Relaxed structures: I4/m Nb5Te4(110) on P63/mmc La(0001)

3 cells of Nb5Te4(110) on 7 of La(0001), with [001] along [11-20]; the film is strained by +3.7% and +1.8% in the plane and −1.1% along its normal. The learned potential PET-MAD placed the film on the substrate, for up to three pairs of terminations. DFT then relaxed up to 6 Å on each side of the interface, with the rest of the substrate held and the rest of the film rigid, and the same atoms of each slab alone.

The interface (28 La, 30 Nb and 24 Te atoms), relaxed in r2SCAN+rVV10:
82
Lattice="3.7503 0 0 -1.8751 22.7348 0 0 0 38.4" pbc="T T F"
La 0.004 2.159 7.64
La 1.879 5.407 7.64
La 0.004 8.655 7.64
La 1.879 11.903 7.64
La 0.004 15.15 7.64
La 1.879 18.398 7.64
La 0.004 21.646 7.64
La 1.887 3.236 10.409
La 0.012 6.484 10.409
La 1.887 9.732 10.409
La 0.012 12.98 10.409
La 1.887 16.228 10.409
La 0.012 19.475 10.409
La -1.863 22.723 10.409
La -0.071 17.189 13.279
La 1.901 0.822 13.449
La 1.663 7.389 13.44
La 0.054 4.21 13.529
La -0.668 10.737 13.538
La 1.631 13.713 13.466
La 1.928 20.235 13.46
La 2.131 16.476 15.908
La 0.595 10.075 16.301
La -1.68 22.546 16.375
La 2.078 3.127 16.509
La 2.507 6.76 16.636
La 0.077 13.705 16.564
La 0.231 19.453 16.906
Te 0.282 16.678 18.572
Te 0.271 1.903 18.808
Te 2.305 9.329 18.772
Nb 0.396 7.234 19.342
Nb 0.277 22.534 19.273
Nb 2.161 14.657 19.361
Te 2.245 5.108 19.467
Te 0.305 12.535 19.521
Te -1.599 20.376 19.485
Nb 2.173 17.609 20.612
Nb 2.175 2.594 20.845
Nb 0.355 10.001 20.851
Nb 0.296 0.371 21.331
Nb 2.229 7.876 21.346
Nb 0.301 15.48 21.318
Nb 0.341 5.59 21.699
Nb 2.179 13.188 21.692
Nb 0.3 20.864 21.68
Te 0.304 18.136 22.723
Te 0.306 3 22.919
Te 2.213 10.565 22.909
Nb 2.189 0.856 23.392
Nb 0.314 8.434 23.392
Nb 2.189 16.012 23.392
Te 2.19 6.261 23.791
Te 0.315 13.839 23.791
Te -1.56 21.417 23.791
Te 2.189 2.064 25.917
Te 0.314 9.643 25.917
Te 2.189 17.221 25.917
Nb 2.19 7.48 26.311
Nb 0.315 15.058 26.311
Nb -1.56 22.637 26.311
Te 0.314 5.342 26.822
Te 2.19 12.92 26.822
Te 0.314 20.498 26.822
Nb 0.317 2.676 28.001
Nb 2.192 10.255 28.001
Nb 0.317 17.833 28.001
Nb 2.19 0.372 28.353
Nb 0.315 7.95 28.353
Nb 2.19 15.529 28.353
Nb 2.192 5.734 28.932
Nb 0.316 13.312 28.932
Nb -1.559 20.89 28.932
Nb 0.312 1.032 30.244
Te 2.191 3.171 30.184
Nb 2.187 8.61 30.244
Te 0.316 10.749 30.184
Nb 0.312 16.189 30.244
Te 2.191 18.327 30.184
Te 0.313 6.526 30.973
Te 2.188 14.105 30.973
Te 0.313 21.683 30.973

The strained slab of I4/m Nb5Te4(110) alone (30 Nb and 24 Te atoms), relaxed in r2SCAN+rVV10:
54
Lattice="3.7503 0 0 -1.8751 22.7348 0 0 0 25.6" pbc="T T F"
Te 0.21 1.416 6.6
Te 2.085 8.994 6.597
Te 0.21 16.571 6.597
Te 2.085 4.789 7.426
Nb 0.21 6.905 7.365
Te 0.21 12.365 7.427
Nb 2.085 14.481 7.366
Te 2.085 19.944 7.424
Nb 0.21 22.06 7.367
Nb 2.085 2.201 8.65
Nb 0.21 9.774 8.649
Nb 2.085 17.353 8.648
Nb 0.21 0.119 9.276
Nb 2.085 7.695 9.275
Nb 0.21 15.274 9.276
Nb 0.21 5.483 9.579
Nb 2.085 13.062 9.578
Nb 0.21 20.642 9.577
Te 0.21 2.745 10.748
Te 2.085 10.322 10.747
Te 0.21 17.901 10.746
Nb 2.085 0.64 11.344
Nb 0.21 8.218 11.344
Nb 2.085 15.797 11.344
Te 2.085 6.045 11.742
Te 0.21 13.623 11.742
Te -1.665 21.202 11.742
Te 2.085 1.849 13.868
Te 0.21 9.427 13.868
Te 2.085 17.006 13.868
Nb 2.085 7.265 14.262
Nb 0.21 14.843 14.262
Nb -1.665 22.421 14.262
Te 0.21 5.127 14.774
Te 2.085 12.705 14.774
Te 0.21 20.283 14.774
Nb 0.212 2.461 15.953
Nb 2.087 10.039 15.953
Nb 0.212 17.617 15.953
Nb 2.085 0.157 16.305
Nb 0.21 7.735 16.305
Nb 2.085 15.313 16.305
Nb 2.087 5.518 16.884
Nb 0.212 13.097 16.884
Nb -1.663 20.675 16.884
Te 2.087 2.955 18.136
Te 0.212 10.534 18.136
Te 2.087 18.112 18.136
Nb 0.207 0.817 18.196
Nb 2.082 8.395 18.196
Nb 0.207 15.973 18.196
Te 0.208 6.311 18.925
Te 2.083 13.889 18.925
Te 0.208 21.468 18.925
